Relaxed structures: Pm-3m HoRh(110) on Im-3m W(110)

4 cells of HoRh(110) on 9 of W(110), with [1-1-2] along [1-15]; the film is strained by −0.7% and −0.7% in the plane and +0.9% along its normal. The learned potential PET-MAD placed the film on the substrate, for up to three pairs of terminations. DFT then relaxed up to 6 Å on each side of the interface, with the rest of the substrate held and the rest of the film rigid, and the same atoms of each slab alone.

The interface (20 Ho, 20 Rh and 54 W atoms), relaxed in r2SCAN+rVV10:
94
Lattice="-2.7356 -7.7376 0 8.2069 0 0 0 0 38.4" pbc="T T F"
W -1.823 -6.445 7.466
W 0.913 -6.445 7.466
W 3.648 -6.445 7.466
W 0.001 -3.866 7.466
W 2.737 -3.866 7.466
W 5.472 -3.866 7.466
W 1.825 -1.287 7.466
W 4.56 -1.287 7.466
W 7.296 -1.287 7.466
W -2.734 -7.736 9.617
W 0.001 -7.736 9.617
W 2.737 -7.736 9.617
W -0.911 -5.157 9.617
W 1.825 -5.157 9.617
W 4.561 -5.157 9.617
W 0.913 -2.578 9.617
W 3.649 -2.578 9.617
W 6.384 -2.578 9.617
W -1.824 -6.448 11.845
W 0.912 -6.448 11.845
W 3.647 -6.448 11.845
W 0 -3.869 11.845
W 2.736 -3.869 11.845
W 5.471 -3.869 11.845
W 1.824 -1.29 11.845
W 4.559 -1.29 11.845
W 7.295 -1.29 11.845
W 2.74 -7.734 14.079
W 5.471 -7.735 14.081
W -0.909 -5.156 14.078
W 1.824 -5.162 14.076
W 4.561 -5.159 14.081
W 0.911 -2.573 14.079
W 3.647 -2.573 14.075
W 6.384 -2.577 14.079
W 2.732 0 14.078
W 0.923 -6.452 16.309
W -1.818 -6.448 16.332
W 3.663 -6.442 16.317
W -0.004 -3.866 16.305
W 2.735 -3.865 16.299
W 5.483 -3.862 16.297
W 1.808 -1.282 16.313
W 4.557 -1.276 16.3
W 7.294 -1.276 16.33
W 1.859 -5.197 18.447
W 3.599 -2.561 18.41
W -2.727 -7.718 18.52
W -0.853 -5.117 18.512
W 6.336 -2.594 18.519
W 0.014 -7.71 18.575
W 4.609 -5.107 18.563
W 0.868 -2.604 18.564
W 5.469 -0.03 18.574
Rh 3.783 -6.103 20.717
Rh 1.743 -1.487 20.69
Rh 1.341 -7.524 20.928
Rh 6.848 -3.794 21.022
Ho -1.499 -6.528 21.125
Ho 4.241 -2.897 21.141
Ho 7.025 -1.052 21.125
Ho 1.296 -4.556 21.17
Ho 2.739 -6.679 23.401
Ho 2.77 -0.854 23.407
Rh 5.49 -7.638 23.53
Rh -0.009 -5.685 23.515
Ho 5.46 -4.748 23.526
Rh 2.762 -3.754 23.528
Rh 5.522 -1.852 23.519
Ho 0.037 -2.79 23.55
Rh 1.387 -7.633 25.879
Ho -1.348 -6.666 25.879
Rh 4.123 -5.699 25.879
Ho 1.387 -4.731 25.879
Rh 6.859 -3.764 25.879
Ho 4.123 -2.797 25.879
Rh 1.387 -1.83 25.879
Ho 6.859 -0.863 25.879
Ho 2.759 -6.666 28.31
Ho 5.494 -4.731 28.31
Ho 0.023 -2.797 28.31
Ho 2.759 -0.863 28.31
Rh 5.493 -7.635 28.395
Rh 0.022 -5.7 28.395
Rh 2.757 -3.766 28.395
Rh 5.493 -1.832 28.395
Rh 1.393 -7.635 30.548
Rh 4.128 -5.701 30.548
Rh 6.864 -3.766 30.548
Rh 1.393 -1.832 30.548
Ho -1.345 -6.666 30.825
Ho 1.39 -4.732 30.825
Ho 4.126 -2.797 30.825
Ho 6.862 -0.863 30.825

The strained slab of Pm-3m HoRh(110) alone (20 Ho and 20 Rh atoms), relaxed in r2SCAN+rVV10:
40
Lattice="-2.7356 -7.7376 0 8.2069 0 0 0 0 23.04" pbc="T T F"
Ho -1.336 -6.647 6.671
Ho 1.4 -4.712 6.671
Ho 4.136 -2.778 6.671
Ho 6.871 -0.844 6.671
Rh 1.4 -7.615 6.928
Rh 4.136 -5.68 6.928
Rh 6.872 -3.746 6.928
Rh 1.4 -1.811 6.928
Rh 5.503 -7.614 9.08
Ho 2.768 -6.647 9.123
Rh 0.032 -5.68 9.08
Ho 5.503 -4.713 9.123
Rh 2.767 -3.745 9.08
Ho 0.032 -2.778 9.123
Rh 5.503 -1.811 9.08
Ho 2.768 -0.844 9.123
Rh 1.4 -7.614 11.518
Ho -1.336 -6.647 11.518
Rh 4.135 -5.68 11.518
Ho 1.4 -4.713 11.518
Rh 6.871 -3.745 11.518
Ho 4.135 -2.778 11.518
Rh 1.4 -1.811 11.518
Ho 6.871 -0.844 11.518
Ho 2.771 -6.647 13.949
Ho 5.506 -4.713 13.949
Ho 0.035 -2.778 13.949
Ho 2.771 -0.844 13.949
Rh 5.505 -7.616 14.034
Rh 0.034 -5.682 14.034
Rh 2.769 -3.747 14.034
Rh 5.505 -1.813 14.034
Rh 1.405 -7.616 16.187
Rh 4.141 -5.682 16.187
Rh 6.876 -3.748 16.187
Rh 1.405 -1.813 16.187
Ho -1.333 -6.647 16.465
Ho 1.403 -4.713 16.465
Ho 4.138 -2.778 16.465
Ho 6.874 -0.844 16.465
